Relaxed point defects in NbZr3P8 (Pm)

Each is one defect in a periodic cell, named by the atoms that it adds and removes. Nearby atoms may have rearranged, and its site needn't be the most stable one. Unless it was free, the lattice is the bulk crystal's, which may come from another functional.

One interstitial H atom (HNb2P16Zr6), relaxed in r2SCAN with the lattice free:
25
Lattice="0 7.0168 0 6.5067 -3.5084 -0.0651 6.5943 0 -8.8127" pbc="T T T"
P 7.384 0.01 -8.46
P 7.384 3.487 -8.46
P 9.273 -1.76 -7.558
P 9.264 1.749 -7.562
Zr 11.343 -0.021 -7.416
Zr 11.343 3.518 -7.416
P 6.302 5.257 -6.001
Nb 8.132 0.028 -5.947
Nb 8.132 3.47 -5.947
P 6.1 1.749 -5.653
P 4.003 -0.031 -4.756
P 4.003 3.529 -4.756
H 5.949 5.257 -4.625
P 9.096 -1.76 -4.187
P 9.036 1.749 -4.131
P 7.168 0 -3.241
P 7.168 3.497 -3.241
Zr 5.09 1.749 -2.989
Zr 5.006 5.257 -2.848
Zr 1.837 1.749 -1.47
Zr 1.82 5.257 -1.447
P 3.878 0.014 -1.257
P 3.878 3.483 -1.257
P 5.82 1.749 -0.382
P 5.862 -1.76 -0.339
